Relaxed point defects in GaIn4As5 (C2)

Each is one defect in a periodic cell, named by the atoms that it adds and removes. Nearby atoms may have rearranged, and its site needn't be the most stable one. Unless it was free, the lattice is the bulk crystal's, which may come from another functional.

One interstitial In atom (As30Ga6In25, charge +3), relaxed in r2SCAN:
61
Lattice="6.7152 -9.0262 0.0139 6.7152 9.0262 0.0139 0.0045 0 13.4916" pbc="T T T"
As 6.716 -2.774 0.013
Ga 8.741 -1.47 0.635
Ga 2.028 1.542 0.621
Ga 8.731 4.544 0.634
As 10.664 -2.949 1.177
As 3.961 0.08 1.16
As 10.656 3.076 1.19
In 6.023 -4.49 1.893
In 6.068 1.52 1.887
In 6.025 7.541 1.897
As 8.082 -6.037 2.514
As 8.072 -0.057 2.535
As 8.04 5.952 2.544
In 3.381 -1.574 3.101
In 10.082 -4.491 3.228
In 10.056 1.518 3.217
As 5.373 3.01 3.931
As 5.388 -3.01 3.984
As 12.034 -0.038 3.981
In 7.326 -7.523 4.513
In 7.414 -1.479 4.637
In 7.41 4.487 4.638
As 9.423 -3.015 5.298
As 2.714 -0.064 5.333
As 9.399 2.939 5.338
In 4.559 -4.43 5.994
In 4.878 1.495 5.965
In 11.403 -1.482 6.063
As 6.691 -6.006 6.745
As 6.673 5.961 6.701
As 6.778 -0.06 6.755
In 8.753 -4.33 7.428
In 2.045 -1.712 7.433
In 2.012 1.468 7.41
In 8.759 1.507 7.432
As 4.07 2.988 8.129
As 4.105 -3.093 8.191
As 10.722 -0.063 8.151
In 6.075 -1.486 8.837
In 5.89 -7.507 8.921
In 6.179 4.599 8.876
As 1.363 -0.028 9.513
As 8.079 2.949 9.507
As 8.076 -3.009 9.552
In 10.073 -1.468 10.274
In 10.06 4.492 10.276
In 3.458 1.521 10.371
As 5.334 5.959 10.943
As 5.356 -6.051 11.003
As 5.413 -0.086 10.96
In 7.39 -4.477 11.611
In 7.409 1.524 11.611
In 7.354 7.462 11.723
As 2.784 -2.959 12.303
As 9.485 0.058 12.329
As 2.759 3.095 12.332
Ga 4.706 -1.473 12.865
Ga 11.387 1.54 12.889
Ga 4.708 4.542 12.874
As 6.712 -8.774 13.5
As 6.723 3.238 13.487

One interstitial In atom (As30Ga6In25, charge +1), relaxed in r2SCAN:
61
Lattice="6.7152 -9.0262 0.0139 6.7152 9.0262 0.0139 0.0045 0 13.4916" pbc="T T T"
As 6.713 -8.817 0.018
Ga 2.035 1.514 0.544
Ga 8.737 -1.452 0.656
Ga 8.724 4.549 0.656
As 10.676 -2.929 1.175
As 3.942 0.059 1.187
As 10.639 3.065 1.245
In 5.984 -4.439 1.89
In 6.033 1.526 1.914
In 6.045 7.543 1.935
As 8.089 -5.98 2.362
As 8.052 -0.06 2.57
As 8.044 5.939 2.574
In 3.311 -1.498 3.238
In 3.387 4.517 3.176
In 10.034 1.515 3.292
As 5.305 -3.031 3.995
As 12.055 -0.009 4.026
As 5.34 2.976 3.991
In 7.473 -7.365 4.448
In 7.313 -1.49 4.655
In 7.37 4.49 4.677
As 9.214 -3.191 5.288
As 2.685 -0.057 5.366
As 9.371 2.96 5.386
In 4.696 -4.574 6.022
In 11.173 -1.701 6.003
In 4.701 1.484 6.05
As 6.717 -6.075 6.756
As 6.719 -0.03 6.763
As 6.715 5.964 6.764
In 6.73 9.003 6.757
In 8.732 -4.563 7.488
In 2.269 -1.727 7.527
In 8.736 1.489 7.468
As 4.049 2.96 8.124
As 4.236 -3.208 8.232
As 10.748 -0.054 8.158
In 6.05 4.485 8.847
In 6.129 -1.496 8.866
In 5.969 -7.38 9.063
As 8.133 -3.035 9.53
As 1.383 -0.036 9.494
As 8.083 2.977 9.527
In 3.4 1.507 10.209
In 10.127 -1.498 10.285
In 10.045 4.509 10.343
As 5.381 -0.058 10.945
As 5.389 5.937 10.951
As 5.342 -5.991 11.147
In 7.447 -4.45 11.629
In 7.405 1.523 11.604
In 7.393 7.537 11.598
As 2.763 -2.929 12.344
As 9.493 0.057 12.335
As 2.791 3.053 12.268
Ga 4.7 -1.446 12.861
Ga 4.707 4.543 12.863
Ga 11.399 1.516 12.971
As 6.719 -2.745 13.503
As 6.72 3.23 13.503

One interstitial In atom (As30Ga6In25, charge +2, atomic moments summing to 0.6 μB), relaxed in r2SCAN:
61
Lattice="6.7152 -9.0262 0.0139 6.7152 9.0262 0.0139 0.0045 0 13.4916" pbc="T T T"
As 6.714 -8.813 0.018
As 6.715 -2.745 0.013
As 6.713 3.223 0.014
Ga 8.738 -1.453 0.65
Ga 2.042 1.507 0.558
Ga 8.724 4.537 0.647
As 10.671 -2.932 1.179
As 3.948 0.052 1.202
As 10.643 3.057 1.238
In 5.975 -4.434 1.889
In 6.044 1.523 1.919
In 6.048 7.533 1.924
As 8.09 -5.973 2.369
As 8.068 -0.059 2.567
As 8.043 5.936 2.56
In 3.303 -1.513 3.239
In 3.399 4.516 3.184
In 10.033 1.528 3.301
As 5.312 -3.028 4.003
As 12.063 -0.022 4.045
As 5.344 2.972 4.002
In 7.472 -7.372 4.429
In 7.314 -1.475 4.649
In 7.362 4.513 4.662
As 9.193 -3.202 5.295
As 2.665 -0.058 5.378
As 9.357 2.976 5.383
In 4.693 -4.587 6.012
In 11.144 -1.708 5.995
In 4.695 1.495 6.069
As 6.718 -6.115 6.757
As 6.716 -0.029 6.76
As 6.718 6.015 6.761
In 6.729 8.997 6.757
In 8.738 -4.578 7.502
In 2.298 -1.73 7.53
In 8.737 1.497 7.451
As 10.767 -0.053 8.145
As 4.069 2.978 8.133
As 4.253 -3.216 8.226
In 6.124 -1.478 8.87
In 6.065 4.513 8.858
In 5.967 -7.383 9.084
As 8.123 -3.028 9.521
As 1.373 -0.041 9.472
As 8.082 2.974 9.518
In 3.4 1.523 10.208
In 10.133 -1.51 10.281
In 10.037 4.509 10.335
As 5.364 -0.059 10.95
As 5.389 5.938 10.962
As 5.346 -5.982 11.144
In 7.457 -4.441 11.63
In 7.391 1.523 11.599
In 7.388 7.532 11.603
As 2.764 -2.934 12.34
As 9.485 0.054 12.318
As 2.79 3.052 12.276
Ga 4.698 -1.452 12.867
Ga 4.709 4.537 12.87
Ga 11.395 1.507 12.959

Ga in place of one As atom (As29Ga7In24, charge -1, atomic moments summing to 0.6 μB), relaxed in r2SCAN:
60
Lattice="6.7152 -9.0262 0.0139 6.7152 9.0262 0.0139 0.0045 0 13.4916" pbc="T T T"
As 6.71 3.203 0.042
Ga 8.734 -1.493 0.646
Ga 8.722 4.54 0.624
Ga 1.99 1.463 0.705
Ga 3.921 0.063 1.114
As 10.662 -2.979 1.209
As 10.656 3.063 1.199
In 6.024 -4.471 1.916
In 5.96 1.433 1.939
In 6.026 7.534 1.918
As 8.023 -6.061 2.568
As 8.099 -0.058 2.552
As 8.076 5.967 2.552
In 3.351 -1.446 3.251
In 10.086 1.5 3.263
In 3.352 4.483 3.256
As 5.345 -3.015 3.999
As 12.093 -0.024 4.029
As 5.399 3.005 4.009
In 7.409 -1.519 4.635
In 7.398 -7.509 4.685
In 7.402 4.534 4.691
As 9.414 -3.059 5.359
As 2.69 -0.021 5.376
As 9.415 2.977 5.354
In 4.702 -4.515 6.066
In 11.415 -1.517 6.083
In 4.707 1.518 6.065
As 6.731 -0.034 6.716
As 6.723 -6.04 6.771
As 6.738 6.008 6.777
In 8.761 -4.525 7.445
In 8.745 1.485 7.425
In 2.04 -1.495 7.467
As 4.05 -3.043 8.145
As 10.757 -0.041 8.164
As 4.046 2.962 8.168
In 6.072 -1.497 8.812
In 6.056 4.508 8.845
In 6.053 -7.527 8.851
As 8.087 -3.041 9.503
As 1.369 -0.015 9.528
As 8.071 2.959 9.495
In 10.075 4.497 10.236
In 10.09 -1.509 10.257
In 3.397 1.5 10.28
As 5.372 -0.108 10.936
As 5.366 -6.083 10.952
As 5.375 5.947 10.958
In 7.43 -4.523 11.586
In 7.36 1.516 11.591
In 7.404 7.533 11.624
As 2.779 -2.993 12.273
As 9.453 0.039 12.307
As 2.773 3.024 12.346
Ga 4.688 -1.481 12.92
Ga 11.363 1.527 12.87
Ga 4.699 4.52 12.873
As 6.655 -8.795 13.497
As 6.734 -2.819 13.467

In in place of one As atom (As29Ga6In25, charge -2), relaxed in r2SCAN:
60
Lattice="6.7152 -9.0262 0.0139 6.7152 9.0262 0.0139 0.0045 0 13.4916" pbc="T T T"
As 6.634 -8.778 0.024
Ga 8.744 -1.495 0.642
Ga 1.962 1.567 0.639
Ga 8.747 4.58 0.636
As 10.681 -2.965 1.209
In 3.911 0.048 1.166
As 10.653 3.064 1.204
In 6.003 -4.449 1.939
In 6.046 1.525 1.904
In 6.061 7.53 1.94
As 8.119 -0.056 2.546
As 8.003 -6.035 2.568
As 8.051 5.911 2.608
In 3.348 4.489 3.246
In 3.344 -1.504 3.292
In 10.102 1.495 3.27
As 12.108 -0.024 4.043
As 5.366 2.989 4.022
As 5.331 -3.067 4.064
In 7.386 -1.531 4.605
In 7.43 -7.524 4.683
In 7.359 4.503 4.713
As 9.408 -3.049 5.35
As 2.665 -0.074 5.431
As 9.407 2.968 5.356
In 4.717 -4.565 6.103
In 11.418 -1.523 6.088
In 4.666 1.493 6.054
As 6.724 -0.025 6.666
As 6.742 -6.08 6.793
As 6.732 6.003 6.798
In 8.763 -4.528 7.434
In 8.737 1.476 7.411
In 2.024 -1.496 7.518
As 4.041 -3.061 8.157
As 10.756 -0.038 8.163
As 4.04 2.956 8.163
In 6.062 -1.482 8.745
In 6.045 4.504 8.85
In 6.064 -7.545 8.875
As 8.071 -3.013 9.463
As 8.064 2.95 9.48
As 1.369 -0.024 9.583
In 10.086 -1.509 10.25
In 10.062 4.486 10.243
In 3.403 1.504 10.285
As 5.395 -0.109 10.873
As 5.36 -6.085 10.959
As 5.378 5.963 10.959
In 7.428 -4.495 11.54
In 7.35 1.525 11.582
In 7.412 7.537 11.668
As 2.804 -2.986 12.272
As 9.436 0.039 12.296
As 2.759 3.089 12.294
Ga 4.747 -1.496 12.829
Ga 11.351 1.518 12.872
Ga 4.707 4.536 12.866
As 6.753 -2.836 13.459
As 6.76 3.261 13.501

In in place of one As atom (As29Ga6In25, charge -1, atomic moments summing to 0.6 μB), relaxed in r2SCAN:
60
Lattice="6.7152 -9.0262 0.0139 6.7152 9.0262 0.0139 0.0045 0 13.4916" pbc="T T T"
As 6.726 3.218 0.028
Ga 8.748 -1.496 0.637
Ga 8.734 4.546 0.607
Ga 1.874 1.541 0.697
In 3.915 0.067 1.122
As 10.671 -2.978 1.207
As 10.651 3.062 1.192
In 5.992 -4.444 1.911
In 6.027 7.54 1.925
In 6.072 1.497 1.981
As 7.985 -6.018 2.59
As 8.148 -0.066 2.557
As 8.056 5.944 2.552
In 3.352 4.489 3.25
In 10.116 1.506 3.268
In 3.297 -1.509 3.375
As 5.346 -3.021 4.021
As 12.107 -0.027 4.041
As 5.398 3.027 4.034
In 7.416 -1.521 4.624
In 7.394 -7.498 4.694
In 7.4 4.542 4.713
As 9.417 -3.062 5.358
As 2.673 -0.003 5.429
As 9.417 2.978 5.351
In 4.706 -4.528 6.079
In 11.416 -1.521 6.088
In 4.715 1.519 6.072
As 6.739 -0.034 6.692
As 6.725 -6.044 6.787
As 6.741 6.016 6.794
In 8.769 -4.532 7.441
In 8.747 1.481 7.415
In 2.036 -1.491 7.502
As 4.048 -3.045 8.144
As 10.755 -0.044 8.163
As 4.048 2.958 8.175
In 6.083 -1.501 8.775
In 6.054 4.507 8.848
In 6.048 -7.534 8.857
As 8.089 -3.041 9.487
As 8.063 2.947 9.481
As 1.362 -0.011 9.552
In 10.064 4.482 10.217
In 10.092 -1.516 10.251
In 3.399 1.492 10.281
As 5.359 -6.084 10.948
As 5.386 -0.116 10.888
As 5.377 5.946 10.961
In 7.441 -4.536 11.556
In 7.351 1.515 11.58
In 7.405 7.533 11.635
As 2.782 -3.005 12.247
As 9.435 0.034 12.292
As 2.775 3.027 12.337
Ga 4.741 -1.547 12.82
Ga 11.334 1.525 12.852
Ga 4.701 4.521 12.874
As 6.766 -2.844 13.448
As 6.611 -8.791 13.489

As in place of one Ga atom (As61Ga11In48, charge +2), relaxed in r2SCAN:
120
Lattice="13.4303 6.0175 0.0279 -6.7196 3.0087 -13.5056 -6.7152 15.0437 -0.0139" pbc="T T T"
As -6.734 15.28 -13.495
As -4.7 4.546 -12.867
Ga -4.699 10.592 -12.87
Ga 1.992 13.593 -12.861
Ga -4.697 16.589 -12.876
Ga 2.015 19.563 -12.857
Ga 2.039 7.578 -12.842
As -2.771 9.1 -12.307
As -9.487 12.076 -12.322
As 3.911 12.091 -12.285
As -2.779 15.096 -12.315
As -9.466 18.099 -12.309
As -2.765 21.116 -12.316
In -7.458 7.577 -11.635
In -0.672 10.572 -11.568
In -7.408 13.557 -11.598
In -0.694 16.566 -11.572
In -7.353 19.647 -11.567
In -0.681 22.552 -11.511
As -5.382 17.992 -10.956
As -5.375 5.971 -10.945
As 1.339 8.967 -10.93
As -5.378 11.981 -10.949
As 1.331 14.98 -10.932
As 1.34 20.967 -10.934
In -3.374 13.548 -10.251
In -3.31 7.558 -10.245
In 3.321 10.545 -10.214
In -10.134 16.522 -10.207
In 3.337 16.539 -10.236
In -3.376 19.569 -10.242
As -1.358 6.002 -9.465
As 5.324 9.004 -9.47
As -1.375 12.014 -9.489
As -8.081 15.034 -9.524
As 5.357 15.007 -9.479
As -1.384 18.026 -9.492
In -6.053 10.53 -8.85
In 0.681 7.532 -8.808
In 7.369 10.467 -8.78
In 0.658 13.536 -8.826
In -6.049 16.549 -8.84
In 0.654 19.527 -8.812
As -4.053 8.978 -8.159
As -4.04 15.011 -8.16
As -4.028 2.97 -8.126
As 2.677 5.978 -8.133
As 2.67 12.003 -8.126
As 2.681 18.005 -8.145
In -8.752 13.531 -7.459
In -2.023 4.505 -7.406
In 4.682 7.499 -7.398
In -2.028 10.507 -7.439
In 4.682 13.526 -7.413
In -2.034 16.535 -7.425
As -6.728 12.009 -6.773
As -6.712 18.028 -6.76
As -0.004 8.996 -6.731
As 6.718 12.011 -6.745
As -0.003 15.024 -6.749
As -0.005 21.025 -6.743
In 2.026 4.502 -6.059
In -4.688 7.51 -6.073
In 2.023 10.52 -6.054
In -4.688 13.513 -6.104
In 2.029 16.535 -6.065
In 8.731 7.496 -6.029
As -2.687 11.992 -5.364
As -2.684 5.985 -5.343
As 4.028 8.989 -5.336
As 4.034 15.01 -5.337
As -2.685 18.021 -5.335
As 4.03 21.017 -5.345
In -0.66 7.51 -4.656
In 6.044 10.524 -4.66
In -0.659 13.517 -4.696
In -7.392 16.538 -4.702
In 6.05 16.548 -4.662
In -0.66 19.547 -4.661
As 1.382 5.985 -3.983
As -5.363 9.001 -4.014
As 8.063 8.993 -3.977
As 1.365 12.015 -3.992
As -5.366 15.01 -4.036
As 1.368 18.03 -3.998
In -3.34 10.515 -3.289
In 3.375 13.544 -3.253
In -3.334 16.485 -3.304
In 3.374 19.561 -3.256
In 3.373 7.54 -3.239
In 10.055 10.543 -3.239
As -1.366 2.948 -2.581
As -1.346 8.963 -2.555
As -1.325 14.974 -2.572
As 5.353 5.939 -2.532
As 5.366 11.97 -2.55
As 5.366 17.993 -2.534
In -5.99 13.515 -1.984
In 0.605 4.564 -1.918
In 7.394 7.54 -1.89
In 0.669 10.562 -1.919
In 7.387 13.559 -1.908
In 0.704 16.566 -1.926
As 2.755 3.056 -1.198
As 9.504 6.065 -1.166
As 2.759 9.089 -1.181
As -3.943 12.049 -1.2
As 9.473 12.085 -1.171
As 2.774 15.092 -1.182
Ga -2.041 7.566 -0.651
Ga -2.032 13.551 -0.706
Ga 4.74 4.571 -0.574
Ga 11.375 7.627 -0.623
Ga 4.689 10.572 -0.632
Ga 4.7 16.579 -0.624
As -0.013 0.196 -0.013
As 6.746 3.234 0.004
As -0.004 6.264 -0.002
As 6.706 9.248 0.011
As 6.709 15.255 0.015

As in place of one In atom (As61Ga12In47, charge +2), relaxed in r2SCAN:
120
Lattice="13.4303 6.0175 0.0279 -6.7196 3.0087 -13.5056 -6.7152 15.0437 -0.0139" pbc="T T T"
As 0.004 6.243 -13.49
As -6.709 9.224 -13.485
As -0.016 12.241 -13.49
Ga -4.702 4.47 -12.858
Ga 2.029 7.562 -12.859
Ga -4.701 10.571 -12.852
Ga 1.992 13.583 -12.861
Ga -4.691 16.591 -12.881
Ga 2.017 19.58 -12.885
As -2.789 9.056 -12.282
As -9.488 12.094 -12.324
As 3.932 12.088 -12.323
As -2.772 15.095 -12.334
As -9.466 18.091 -12.344
As -2.758 21.131 -12.295
In -7.459 7.556 -11.563
In -0.679 10.544 -11.558
In -7.424 13.594 -11.586
In -0.696 16.572 -11.587
In -7.378 19.576 -11.603
In -0.636 22.585 -11.609
As -5.391 11.999 -10.953
As -5.363 17.994 -10.954
As 1.387 8.968 -10.927
As 1.331 14.986 -10.941
As 1.332 20.967 -10.943
As -5.404 5.888 -10.849
In -3.381 13.558 -10.26
In -10.133 16.553 -10.322
In -3.349 7.533 -10.184
In 3.344 10.604 -10.234
In 3.314 16.572 -10.244
In -3.367 19.565 -10.247
As -1.338 6.004 -9.508
As -1.381 12.02 -9.499
As -8.121 15.071 -9.494
As 5.341 15.06 -9.482
As -1.38 18.022 -9.493
As 5.451 9.082 -9.449
In 0.686 7.543 -8.816
As 7.379 10.521 -8.822
In -6.058 10.569 -8.842
In 0.636 13.554 -8.837
In -6.054 16.558 -8.849
In 0.655 19.525 -8.827
As -4.143 3.055 -8.2
As 2.715 6.023 -8.156
As -4.045 9.028 -8.152
As -4.045 15.016 -8.162
As 2.644 11.999 -8.131
As 2.678 18.012 -8.135
In -8.757 13.54 -7.455
In 4.655 13.527 -7.486
In -2.039 4.578 -7.433
In 4.724 7.523 -7.357
In -2.02 10.548 -7.425
In -2.042 16.541 -7.419
As 6.743 11.947 -6.853
As -0.036 3.01 -6.773
As -6.726 12.032 -6.757
As -0.011 9.005 -6.74
As -0.013 15.017 -6.744
As -0.003 21.007 -6.741
In 2.019 4.532 -6.079
In -4.642 7.519 -6.108
In -4.686 13.542 -6.081
In 2.037 16.509 -6.074
In 8.681 7.522 -6.023
In 2.001 10.533 -6.043
As 4.064 14.969 -5.358
As 4.023 21.074 -5.377
As -2.679 5.989 -5.328
As 4.005 8.996 -5.321
As -2.691 12.003 -5.346
As -2.717 18.019 -5.339
In -0.652 7.53 -4.651
In 6.047 10.478 -4.665
In -0.675 13.54 -4.666
In 6.044 16.548 -4.67
In -7.377 16.566 -4.695
In -0.679 19.523 -4.654
As 1.36 5.989 -3.992
As -5.378 8.975 -4.039
As 8.081 9.009 -3.959
As 1.354 12.022 -3.979
As -5.359 15.037 -4.019
As 1.372 18.016 -4.014
In -3.349 10.507 -3.281
In 3.373 13.545 -3.25
In 3.359 19.581 -3.283
In 3.367 7.507 -3.228
In 10.09 10.538 -3.212
In -3.36 16.557 -3.233
As -1.344 2.947 -2.559
As 5.376 11.969 -2.573
As -1.348 14.996 -2.558
As 5.353 18.001 -2.565
As 5.362 5.935 -2.531
As -1.349 8.952 -2.54
In -6.032 13.545 -1.965
In 0.678 4.53 -1.91
In 7.385 7.525 -1.888
In 0.679 10.545 -1.908
In 7.394 13.556 -1.911
In 0.689 16.574 -1.921
As 9.482 6.061 -1.178
As 2.764 9.066 -1.176
As -3.952 12.074 -1.217
As 9.477 12.087 -1.161
As 2.775 15.107 -1.184
As 2.745 3.058 -1.115
Ga -2.015 13.558 -0.671
Ga 4.692 4.541 -0.602
Ga -2.021 7.549 -0.621
Ga 11.4 7.555 -0.633
Ga 4.693 10.558 -0.643
Ga 4.703 16.6 -0.635
As -0.01 0.21 -0.028
As 0.004 12.26 -0.002
As 6.71 15.263 0

Ga in place of one As atom (As59Ga13In48, charge -2), relaxed in r2SCAN:
120
Lattice="13.4303 6.0175 0.0279 -6.7196 3.0087 -13.5056 -6.7152 15.0437 -0.0139" pbc="T T T"
As 0.011 6.245 -13.461
As -0.007 12.245 -13.479
As -0.012 18.263 -13.486
Ga 2.02 7.56 -12.872
Ga -4.693 10.551 -12.861
Ga 2.018 13.571 -12.854
Ga 2.004 19.609 -12.85
Ga -4.661 4.498 -12.847
Ga -4.712 16.574 -12.848
Ga -9.528 18.1 -12.364
As -2.774 9.054 -12.302
As -9.491 12.096 -12.324
As 3.941 12.086 -12.299
As -2.776 15.083 -12.307
As -2.772 21.112 -12.307
In -7.406 7.554 -11.571
In -0.691 10.532 -11.571
In -7.402 13.587 -11.58
In -0.696 16.565 -11.572
In -7.504 19.499 -11.642
In -0.661 22.574 -11.592
As -5.403 5.964 -10.963
As -5.381 11.968 -10.95
As 1.347 8.957 -10.934
As 1.345 14.986 -10.943
As -5.371 18.006 -10.945
As 1.349 20.987 -10.905
In -10.048 16.62 -10.347
In -3.373 7.481 -10.24
In 3.349 10.526 -10.236
In -3.384 13.54 -10.24
In 3.332 16.577 -10.227
In -3.375 19.546 -10.25
As -1.339 5.985 -9.504
As 5.357 8.997 -9.488
As -1.371 12.008 -9.496
As -8.107 15.004 -9.48
As 5.329 15.043 -9.47
As -1.373 18.013 -9.48
In -6.067 16.533 -8.869
In 0.653 7.514 -8.818
In -6.049 10.526 -8.834
In 7.408 10.512 -8.827
In 0.668 13.531 -8.844
In 0.653 19.546 -8.831
As -4.037 8.979 -8.16
As -4.042 2.93 -8.135
As 2.68 5.978 -8.142
As 2.682 11.997 -8.145
As -4.052 14.996 -8.143
As 2.676 18.023 -8.122
In -2.048 4.495 -7.46
In 4.693 7.505 -7.427
In -2.039 10.521 -7.43
In -8.724 13.519 -7.432
In 4.686 13.531 -7.415
In -2.043 16.524 -7.426
As 0.004 15.011 -6.771
As -6.726 18.018 -6.771
As 0.001 9.018 -6.746
As -6.709 11.988 -6.733
As 6.706 11.996 -6.746
As -0.001 21.027 -6.736
In 2.02 4.491 -6.072
In -4.698 7.499 -6.087
In 2.031 10.528 -6.058
In -4.689 13.527 -6.056
In 2.02 16.535 -6.057
In 8.735 7.52 -6.025
As -2.686 5.976 -5.364
As 4.036 8.987 -5.345
As -2.681 11.99 -5.343
As 4.024 14.998 -5.328
As -2.694 18 -5.342
As 4.034 21.022 -5.328
In -0.681 7.528 -4.679
In 6.047 10.529 -4.656
In -0.661 13.545 -4.684
In -7.373 16.543 -4.68
In -0.67 19.536 -4.668
In 6.045 16.53 -4.632
As 1.348 6.008 -4.023
As -5.362 8.974 -4.015
As 8.067 9.008 -3.955
As 1.361 12.007 -3.992
As -5.349 15.019 -3.989
As 1.361 18.017 -3.984
In 3.372 7.51 -3.262
In -3.372 10.524 -3.254
In 10.089 10.537 -3.239
In 3.359 13.544 -3.231
In -3.33 16.547 -3.221
In 3.37 19.555 -3.244
As -1.345 2.955 -2.557
As -1.352 8.963 -2.557
As -1.337 14.947 -2.573
As 5.359 5.941 -2.545
As 5.358 11.963 -2.536
As 5.369 17.988 -2.529
In 0.696 4.546 -1.933
In 7.377 7.532 -1.896
In 0.697 10.533 -1.906
In -6.024 13.561 -1.893
In 7.389 13.552 -1.895
In 0.648 16.568 -1.893
As 2.744 3.078 -1.172
As 9.47 6.076 -1.178
As 2.781 9.046 -1.185
As -3.938 12.066 -1.203
As 9.482 12.082 -1.166
As 2.752 15.089 -1.166
Ga 4.7 4.527 -0.626
Ga -2.022 7.563 -0.633
Ga 11.393 7.551 -0.625
Ga 4.692 10.554 -0.618
Ga -2.026 13.612 -0.575
Ga 4.684 16.575 -0.621
As -0.035 0.245 -0.001
As -0.005 6.234 0
As 0.009 12.233 -0.022
